Relaxed structures: Pnma Pt3Ge2(100) on Pnma NiSi(001)

2 cells of Pt3Ge2(100) on 6 of NiSi(001), with [001] along [010]; the film is strained by +1.3% and −3.2% in the plane and +1.1% along its normal. The learned potential PET-MAD placed the film on the substrate, for up to three pairs of terminations. DFT then relaxed up to 6 Å on each side of the interface, with the rest of the substrate held and the rest of the film rigid, and the same atoms of each slab alone.

The interface (32 Ge, 60 Ni, 48 Pt and 60 Si atoms), relaxed in r2SCAN+rVV10:
200
Lattice="6.657 0 0 0 15.3269 0 0 0 38.4" pbc="T T F"
Si 2.498 0.936 6.755
Si 5.826 0.936 6.755
Si 2.498 6.045 6.755
Si 5.826 6.045 6.755
Si 2.498 11.154 6.755
Si 5.826 11.154 6.755
Ni 0.832 2.421 7.172
Ni 4.16 2.421 7.172
Ni 0.832 7.53 7.172
Ni 4.16 7.53 7.172
Ni 0.832 12.639 7.172
Ni 4.16 12.639 7.172
Ni 0.833 5.022 7.834
Ni 4.161 5.022 7.834
Ni 0.833 10.131 7.834
Ni 4.161 10.131 7.834
Ni 0.833 15.24 7.834
Ni 4.161 15.24 7.834
Si 2.496 3.463 8.309
Si 5.825 3.463 8.309
Si 2.496 8.572 8.309
Si 5.825 8.572 8.309
Si 2.496 13.681 8.309
Si 5.825 13.681 8.309
Si 0.832 1.612 9.327
Si 4.161 1.612 9.327
Si 0.832 6.721 9.327
Si 4.161 6.721 9.327
Si 0.832 11.83 9.327
Si 4.161 11.83 9.327
Ni 2.496 0.024 9.882
Ni 5.825 0.024 9.882
Ni 2.496 5.133 9.882
Ni 5.825 5.133 9.882
Ni 2.496 10.242 9.882
Ni 5.825 10.242 9.882
Ni 2.496 2.599 10.542
Ni 5.825 2.599 10.542
Ni 2.496 7.708 10.542
Ni 5.825 7.708 10.542
Ni 2.496 12.816 10.542
Ni 5.825 12.816 10.542
Si 0.833 4.193 11.139
Si 4.161 4.193 11.139
Si 0.833 9.302 11.139
Si 4.161 9.302 11.139
Si 0.833 14.411 11.139
Si 4.161 14.411 11.139
Si 2.496 0.914 12.054
Si 5.825 0.914 12.054
Si 2.496 6.023 12.054
Si 5.825 6.023 12.054
Si 2.496 11.132 12.054
Si 5.825 11.132 12.054
Ni 0.832 2.513 12.642
Ni 4.161 2.513 12.642
Ni 0.832 7.622 12.642
Ni 4.161 7.622 12.642
Ni 0.832 12.731 12.642
Ni 4.161 12.731 12.642
Ni 0.832 5.068 13.325
Ni 4.161 5.068 13.325
Ni 0.832 10.177 13.325
Ni 4.161 10.177 13.325
Ni 0.832 15.286 13.325
Ni 4.161 15.286 13.325
Si 2.496 3.469 13.913
Si 5.825 3.469 13.913
Si 2.496 8.578 13.913
Si 5.825 8.578 13.913
Si 2.496 13.687 13.913
Si 5.825 13.687 13.913
Si 0.828 1.625 14.841
Si 4.164 1.628 14.837
Si 0.825 6.758 14.829
Si 4.166 6.756 14.828
Si 0.827 11.839 14.859
Si 4.162 11.838 14.859
Ni 2.499 0.031 15.422
Ni 2.494 5.157 15.369
Ni 5.826 5.152 15.402
Ni 5.82 0.023 15.452
Ni 5.826 10.237 15.492
Ni 2.494 10.262 15.45
Ni 2.499 2.64 16.04
Ni 5.824 2.577 16.085
Ni 2.497 7.745 16.061
Ni 5.822 7.695 16.084
Ni 2.494 12.775 16.145
Ni 5.822 12.756 16.137
Si 0.824 4.192 16.657
Si 4.167 4.196 16.654
Si 0.847 9.32 16.744
Si 4.143 9.325 16.742
Si 4.159 14.344 16.695
Si 0.831 14.351 16.686
Si 2.495 6.077 17.494
Si 5.823 5.966 17.649
Si 5.823 0.837 17.716
Si 2.495 1.234 17.693
Si 2.489 11.261 17.848
Si 5.829 10.991 17.881
Ni 0.773 7.564 18.1
Ni 4.216 7.568 18.1
Ni 0.596 2.573 18.238
Ni 4.392 2.57 18.228
Ni 0.6 12.732 18.309
Ni 4.388 12.721 18.329
Ni 1.087 15.265 18.71
Ni 3.899 15.26 18.72
Ni 0.987 5.111 18.774
Ni 4.001 5.111 18.777
Ni 1.017 9.92 18.996
Ni 3.982 9.939 18.985
Si 2.502 3.392 19.223
Si 5.816 3.916 19.424
Si 5.82 8.485 19.402
Si 2.498 8.056 19.475
Si 2.493 13.492 19.535
Si 5.822 14.283 19.455
Pt 0.683 7.024 20.748
Pt 4.304 7.047 20.76
Pt 0.95 11.796 20.783
Pt 4.048 11.775 20.827
Pt 0.924 3.796 20.982
Pt 4.063 3.826 21.013
Pt 0.873 14.557 21.147
Pt 4.12 14.544 21.167
Ge 0.845 9.412 21.731
Ge 4.155 9.42 21.818
Ge 0.829 1.524 21.959
Ge 4.157 1.526 22.005
Ge 2.469 5.527 22.091
Ge 5.844 5.422 22.158
Ge 5.84 12.994 22.229
Ge 2.478 13.029 22.392
Pt 2.479 7.841 23.036
Pt 5.84 7.835 23.101
Pt 5.877 10.692 23.146
Pt 2.477 3.023 23.235
Pt 5.838 3.045 23.185
Pt 2.457 10.698 23.232
Pt 2.477 0.113 23.343
Pt 5.848 0.102 23.305
Pt 2.302 5.465 24.653
Pt 5.998 5.454 24.679
Pt 5.999 13.036 24.744
Pt 2.29 13.048 24.821
Ge 4.146 7.175 25.026
Ge 4.153 3.719 25.108
Ge 0.842 7.534 25.146
Ge 4.165 11.318 25.122
Ge 0.826 3.368 25.218
Ge 4.167 14.795 25.176
Ge 0.83 10.939 25.257
Ge 0.818 15.189 25.283
Pt 2.674 1.615 25.636
Pt 5.626 1.615 25.619
Pt 2.705 9.213 25.609
Pt 5.629 9.223 25.571
Pt 2.51 3.956 27.139
Pt 5.808 3.954 27.119
Pt 2.505 6.871 27.137
Pt 5.809 6.871 27.122
Pt 2.51 11.62 27.139
Pt 5.808 11.618 27.119
Pt 2.505 14.534 27.137
Pt 5.809 14.535 27.122
Ge 5.803 1.578 28.119
Ge 5.803 9.241 28.119
Ge 2.509 1.583 28.161
Ge 2.509 9.246 28.161
Ge 0.822 5.412 28.415
Ge 0.822 13.075 28.415
Ge 4.168 5.412 28.453
Ge 4.168 13.076 28.453
Pt 0.816 0.079 29.356
Pt 4.162 0.069 29.373
Pt 0.808 3.08 29.35
Pt 4.171 3.091 29.373
Pt 0.816 7.743 29.356
Pt 4.162 7.733 29.373
Pt 0.808 10.743 29.35
Pt 4.171 10.754 29.373
Pt 0.579 5.411 30.993
Pt 4.412 5.41 31.025
Pt 0.579 13.074 30.993
Pt 4.412 13.073 31.025
Ge 2.489 3.73 31.306
Ge 2.492 7.088 31.318
Ge 2.489 11.394 31.306
Ge 2.492 14.751 31.318
Ge 5.83 3.229 31.412
Ge 5.826 7.591 31.407
Ge 5.83 10.893 31.412
Ge 5.826 15.254 31.407
Pt 1.104 1.577 31.655
Pt 3.883 1.579 31.659
Pt 1.104 9.241 31.655
Pt 3.883 9.243 31.659

The strained slab of Pnma Pt3Ge2(100) alone (32 Ge and 48 Pt atoms), relaxed in r2SCAN+rVV10:
80
Lattice="6.657 0 0 0 15.3269 0 0 0 24" pbc="T T F"
Pt 0.832 4.001 6.725
Pt 0.879 6.869 6.723
Pt 0.833 11.664 6.724
Pt 0.878 14.532 6.723
Pt 4.157 3.974 6.854
Pt 4.112 6.895 6.851
Pt 4.156 11.638 6.854
Pt 4.113 14.558 6.851
Ge 0.839 1.601 7.362
Ge 0.84 9.264 7.362
Ge 4.147 1.601 7.567
Ge 4.147 9.265 7.566
Ge 2.47 5.411 7.832
Ge 5.845 5.459 7.769
Ge 2.47 13.075 7.832
Ge 5.845 13.12 7.769
Pt 2.414 0.188 8.912
Pt 5.9 0.2 8.862
Pt 2.413 3.002 8.893
Pt 5.904 3.007 8.878
Pt 2.415 7.852 8.912
Pt 5.899 7.864 8.861
Pt 2.414 10.665 8.894
Pt 5.903 10.671 8.878
Pt 2.325 5.426 10.324
Pt 5.979 5.436 10.281
Pt 2.325 13.09 10.325
Pt 5.979 13.099 10.282
Ge 4.162 3.686 10.723
Ge 4.158 7.175 10.728
Ge 4.162 11.35 10.724
Ge 4.158 14.839 10.727
Ge 0.826 3.358 10.883
Ge 0.824 7.505 10.88
Ge 0.826 11.02 10.882
Ge 0.824 15.169 10.881
Pt 2.677 1.603 11.281
Pt 5.638 1.597 11.253
Pt 2.677 9.266 11.28
Pt 5.638 9.26 11.253
Pt 5.803 3.972 12.742
Pt 5.805 6.889 12.745
Pt 5.803 11.636 12.742
Pt 5.805 14.553 12.745
Pt 2.506 3.974 12.762
Pt 2.501 6.888 12.76
Pt 2.506 11.638 12.762
Pt 2.501 14.552 12.76
Ge 5.799 1.595 13.742
Ge 5.799 9.259 13.742
Ge 2.505 1.601 13.784
Ge 2.505 9.264 13.784
Ge 0.818 5.429 14.038
Ge 0.818 13.093 14.038
Ge 4.164 5.43 14.076
Ge 4.164 13.094 14.076
Pt 0.812 0.097 14.979
Pt 4.158 0.087 14.997
Pt 0.804 3.098 14.973
Pt 4.167 3.109 14.997
Pt 0.812 7.761 14.979
Pt 4.158 7.75 14.997
Pt 0.804 10.761 14.973
Pt 4.167 10.772 14.997
Pt 0.575 5.429 16.616
Pt 4.408 5.428 16.648
Pt 0.575 13.092 16.616
Pt 4.408 13.091 16.648
Ge 2.485 3.748 16.929
Ge 2.488 7.105 16.942
Ge 2.485 11.411 16.929
Ge 2.488 14.769 16.942
Ge 5.826 3.247 17.035
Ge 5.822 7.609 17.03
Ge 5.826 10.91 17.035
Ge 5.822 15.272 17.03
Pt 1.1 1.595 17.278
Pt 3.879 1.597 17.282
Pt 1.1 9.259 17.278
Pt 3.879 9.261 17.282

The interface (32 Ge, 60 Ni, 48 Pt and 60 Si atoms), relaxed in r2SCAN+rVV10:
200
Lattice="6.657 0 0 0 15.3269 0 0 0 38.4" pbc="T T F"
Si 2.498 0.936 6.78
Si 5.826 0.936 6.78
Si 2.498 6.045 6.78
Si 5.826 6.045 6.78
Si 2.498 11.154 6.78
Si 5.826 11.154 6.78
Ni 0.832 2.421 7.197
Ni 4.16 2.421 7.197
Ni 0.832 7.53 7.197
Ni 4.16 7.53 7.197
Ni 0.832 12.639 7.197
Ni 4.16 12.639 7.197
Ni 0.833 5.022 7.859
Ni 4.161 5.022 7.859
Ni 0.833 10.131 7.859
Ni 4.161 10.131 7.859
Ni 0.833 15.24 7.859
Ni 4.161 15.24 7.859
Si 2.496 3.463 8.335
Si 5.825 3.463 8.335
Si 2.496 8.572 8.335
Si 5.825 8.572 8.335
Si 2.496 13.681 8.335
Si 5.825 13.681 8.335
Si 0.832 1.612 9.352
Si 4.161 1.612 9.352
Si 0.832 6.721 9.352
Si 4.161 6.721 9.352
Si 0.832 11.83 9.352
Si 4.161 11.83 9.352
Ni 2.496 0.024 9.907
Ni 5.825 0.024 9.907
Ni 2.496 5.133 9.907
Ni 5.825 5.133 9.907
Ni 2.496 10.242 9.907
Ni 5.825 10.242 9.907
Ni 2.496 2.599 10.567
Ni 5.825 2.599 10.567
Ni 2.496 7.708 10.567
Ni 5.825 7.708 10.567
Ni 2.496 12.816 10.567
Ni 5.825 12.816 10.567
Si 0.833 4.193 11.164
Si 4.161 4.193 11.164
Si 0.833 9.302 11.164
Si 4.161 9.302 11.164
Si 0.833 14.411 11.164
Si 4.161 14.411 11.164
Si 2.496 0.914 12.079
Si 5.825 0.914 12.079
Si 2.496 6.023 12.079
Si 5.825 6.023 12.079
Si 2.496 11.132 12.079
Si 5.825 11.132 12.079
Ni 0.832 2.513 12.667
Ni 4.161 2.513 12.667
Ni 0.832 7.622 12.667
Ni 4.161 7.622 12.667
Ni 0.832 12.731 12.667
Ni 4.161 12.731 12.667
Ni 0.832 5.068 13.35
Ni 4.161 5.068 13.35
Ni 0.832 10.177 13.35
Ni 4.161 10.177 13.35
Ni 0.832 15.286 13.35
Ni 4.161 15.286 13.35
Si 2.496 3.469 13.938
Si 5.825 3.469 13.938
Si 2.496 8.578 13.938
Si 5.825 8.578 13.938
Si 2.496 13.687 13.938
Si 5.825 13.687 13.938
Si 0.832 6.744 14.848
Si 4.161 6.744 14.848
Si 0.833 1.631 14.876
Si 4.161 1.621 14.887
Si 0.832 11.877 14.854
Si 4.162 11.876 14.857
Ni 2.495 10.286 15.447
Ni 5.828 10.287 15.448
Ni 2.484 0.025 15.481
Ni 5.838 0.024 15.483
Ni 2.5 5.112 15.49
Ni 5.822 5.113 15.489
Ni 2.499 7.692 16.034
Ni 5.824 7.694 16.037
Ni 2.496 12.806 16.108
Ni 5.827 12.807 16.111
Ni 2.494 2.535 16.18
Ni 5.828 2.534 16.18
Si 4.162 9.342 16.651
Si 0.833 9.351 16.665
Si 4.162 4.149 16.767
Si 0.831 4.166 16.751
Si 0.834 14.395 16.775
Si 4.161 14.418 16.756
Si 2.49 6.016 17.637
Si 5.832 6.023 17.637
Si 2.5 11.135 17.719
Si 5.825 11.148 17.723
Si 2.477 0.863 17.775
Si 5.848 0.864 17.779
Ni 0.839 7.539 17.889
Ni 4.155 7.545 17.909
Ni 4.153 12.674 18.13
Ni 0.843 12.658 18.167
Ni 4.163 2.533 18.282
Ni 0.832 2.582 18.268
Ni 4.165 5.197 18.933
Si 5.826 8.446 18.937
Ni 4.167 10.079 18.948
Ni 0.83 5.241 19.039
Si 2.497 8.457 18.951
Ni 0.83 10.093 18.954
Ni 0.831 15.024 19.017
Ni 4.165 15.121 18.988
Si 2.506 3.709 19.358
Si 5.817 3.705 19.365
Si 2.525 13.421 19.532
Si 5.801 13.413 19.512
Pt 2.376 1.495 20.324
Pt 5.952 1.501 20.337
Pt 2.307 9.028 21.11
Pt 6.004 9.026 21.092
Pt 2.695 5.073 21.318
Pt 5.63 5.069 21.328
Ge 0.835 6.863 21.33
Ge 4.155 10.849 21.372
Ge 0.834 11.155 21.415
Ge 0.84 14.741 21.437
Ge 4.149 14.95 21.375
Ge 4.143 2.893 21.543
Ge 4.155 7.252 21.468
Ge 0.851 3.233 21.603
Pt 2.655 12.85 21.845
Pt 5.672 12.854 21.823
Pt 5.807 15.282 23.243
Pt 2.423 7.359 23.31
Pt 5.897 7.372 23.292
Pt 2.508 15.279 23.273
Pt 2.506 2.869 23.405
Pt 5.814 2.865 23.357
Pt 5.786 10.494 23.424
Pt 2.528 10.488 23.457
Ge 5.812 5.161 24.338
Ge 2.502 5.163 24.411
Ge 2.502 12.88 24.414
Ge 5.808 12.883 24.363
Ge 0.814 1.344 24.584
Ge 4.177 1.351 24.628
Ge 0.815 9.013 24.562
Ge 4.174 8.966 24.577
Pt 0.799 3.727 25.606
Pt 4.186 3.728 25.632
Pt 0.804 6.644 25.613
Pt 4.183 6.664 25.597
Pt 0.797 11.412 25.627
Pt 0.802 14.322 25.582
Pt 4.179 14.324 25.613
Pt 4.185 11.405 25.66
Pt 0.668 1.362 27.081
Pt 4.326 1.361 27.119
Pt 0.668 9.026 27.081
Pt 4.326 9.024 27.119
Ge 2.492 3.129 27.522
Ge 2.492 7.254 27.517
Ge 2.492 10.792 27.522
Ge 2.492 14.918 27.517
Ge 5.821 3.428 27.628
Ge 5.823 6.954 27.619
Ge 5.821 11.091 27.628
Ge 5.823 14.618 27.619
Pt 0.98 5.191 28.058
Pt 4.01 5.193 28.094
Pt 0.98 12.855 28.058
Pt 4.01 12.857 28.094
Pt 0.866 2.757 29.492
Pt 4.113 2.764 29.516
Pt 0.866 7.62 29.488
Pt 4.117 7.619 29.517
Pt 0.866 10.421 29.492
Pt 4.113 10.427 29.516
Pt 0.866 15.284 29.488
Pt 4.117 15.282 29.517
Ge 0.85 5.188 30.553
Ge 4.144 5.198 30.607
Ge 0.85 12.851 30.553
Ge 4.144 12.862 30.607
Ge 5.823 1.359 30.913
Ge 5.823 9.023 30.913
Ge 2.486 1.359 31.021
Ge 2.486 9.023 31.021
Pt 2.478 3.744 31.639
Pt 5.841 3.739 31.578
Pt 2.467 6.641 31.643
Pt 5.849 6.646 31.584
Pt 2.478 11.408 31.639
Pt 5.841 11.402 31.578
Pt 2.467 14.305 31.643
Pt 5.849 14.309 31.584

The strained slab of Pnma Pt3Ge2(100) alone (32 Ge and 48 Pt atoms), relaxed in r2SCAN+rVV10:
80
Lattice="6.657 0 0 0 15.3269 0 0 0 24" pbc="T T F"
Pt 2.26 1.326 6.737
Pt 6.054 1.326 6.723
Pt 2.26 8.989 6.737
Pt 6.054 8.989 6.723
Ge 4.155 3.009 6.981
Ge 4.155 7.306 6.981
Ge 4.155 10.672 6.981
Ge 4.155 14.97 6.981
Ge 0.843 3.429 7.088
Ge 0.843 6.886 7.088
Ge 0.843 11.093 7.088
Ge 0.843 14.549 7.088
Pt 2.747 5.157 7.402
Pt 5.585 5.157 7.37
Pt 2.747 12.821 7.402
Pt 5.585 12.821 7.37
Pt 5.808 2.845 9.024
Pt 5.808 7.471 9.023
Pt 5.808 10.508 9.024
Pt 5.808 15.134 9.023
Pt 2.517 2.842 9.056
Pt 2.517 7.473 9.055
Pt 2.517 10.506 9.056
Pt 2.517 15.136 9.055
Ge 5.81 5.158 9.949
Ge 5.81 12.821 9.949
Ge 2.509 5.157 10.008
Ge 2.509 12.821 10.008
Ge 0.819 1.327 10.209
Ge 4.18 1.327 10.25
Ge 0.819 8.99 10.209
Ge 4.18 8.99 10.25
Pt 0.803 3.714 11.25
Pt 0.805 6.604 11.248
Pt 0.803 11.378 11.25
Pt 0.805 14.267 11.248
Pt 4.189 3.706 11.276
Pt 4.188 6.611 11.274
Pt 4.189 11.37 11.276
Pt 4.188 14.274 11.274
Pt 0.673 1.329 12.716
Pt 0.673 8.992 12.716
Pt 4.331 1.327 12.754
Pt 4.331 8.99 12.754
Ge 2.497 3.095 13.158
Ge 2.497 7.22 13.153
Ge 2.497 10.759 13.158
Ge 2.497 14.884 13.153
Ge 5.826 3.394 13.263
Ge 5.828 6.92 13.254
Ge 5.826 11.058 13.263
Ge 5.828 14.584 13.254
Pt 0.985 5.158 13.694
Pt 4.015 5.16 13.729
Pt 0.985 12.821 13.694
Pt 4.015 12.823 13.729
Pt 0.871 2.724 15.128
Pt 0.87 7.586 15.123
Pt 0.871 10.387 15.128
Pt 0.87 15.25 15.123
Pt 4.118 2.73 15.152
Pt 4.122 7.585 15.153
Pt 4.118 10.394 15.152
Pt 4.122 15.248 15.153
Ge 0.855 5.154 16.189
Ge 4.149 5.164 16.242
Ge 0.855 12.817 16.189
Ge 4.149 12.828 16.242
Ge 5.827 1.325 16.548
Ge 5.827 8.989 16.548
Ge 2.491 1.326 16.657
Ge 2.491 8.989 16.657
Pt 5.846 3.705 17.213
Pt 5.854 6.612 17.22
Pt 5.846 11.368 17.213
Pt 5.854 14.276 17.22
Pt 2.483 3.71 17.275
Pt 2.472 6.607 17.279
Pt 2.483 11.374 17.275
Pt 2.472 14.271 17.279
